Relaxed point defects in Cd5SSe4 (Cmc21)

Each is one defect in a periodic cell, named by the atoms that it adds and removes. Nearby atoms may have rearranged, and its site needn't be the most stable one. Unless it was free, the lattice is the bulk crystal's, which may come from another functional.

One Cd vacancy (Cd29S6Se24), relaxed in r2SCAN+rVV10:
59
Lattice="0 7.4091 -6.9785 -10.708 -3.7045 6.9785 -10.708 11.1136 13.9569" pbc="T T T"
Se -2.144 6.179 -4.344
Cd -2.062 8.7 -3.56
Se -8.157 5.797 -0.895
Se -6.953 7.886 -0.892
Se -4.549 5.03 -0.741
Cd -4.157 2.596 0.048
Se -6.453 6.168 2.356
S -10.686 6.198 2.613
Se -8.614 9.853 2.58
Se -4.333 2.425 2.717
Se -8.616 2.487 2.681
Cd -4.424 4.989 3.423
Cd -8.524 5.089 3.435
Cd -8.689 12.331 3.45
Cd -6.493 1.087 3.497
Cd -6.523 8.477 3.483
Cd -10.76 1.191 3.58
Cd -10.701 8.56 3.571
S -10.913 1.305 6.103
Se -8.554 4.833 6.091
Se -12.749 4.882 6.089
S -10.667 8.578 6.139
Se -15 8.666 6.101
Se -6.492 8.664 6.136
Se -12.804 12.34 6.091
Se -8.624 12.373 6.098
S -10.689 16.046 6.113
Cd -8.745 2.308 6.898
Cd -12.74 9.833 6.916
Cd -10.598 -1.02 7.035
Cd -13.032 2.368 7
Cd -10.627 6.181 7.032
Cd -6.468 6.171 7.007
Cd -8.666 9.897 7.04
Cd -14.585 6.333 7.12
Cd -10.738 13.656 7.059
Se -15.038 6.129 9.644
S -10.723 6.207 9.588
Se -17.206 9.902 9.638
Se -12.788 9.872 9.575
Se -14.919 13.588 9.599
S -10.716 13.647 9.601
Se -12.839 2.424 9.653
Se -8.632 10.018 9.706
Cd -12.783 4.943 10.413
Cd -14.994 8.672 10.386
Cd -17.142 12.438 10.395
Cd -10.689 8.568 10.526
Cd -12.747 12.368 10.476
Cd -14.958 16.037 10.653
Se -14.869 8.62 13.02
Se -17.017 12.375 13.048
Se -12.685 12.398 13.131
Cd -17.062 9.83 13.788
Cd -14.989 6.145 13.941
Cd -12.755 9.895 13.969
Cd -19.242 13.052 14.127
Se -17.046 9.797 16.417
Cd -19.276 8.892 17.447
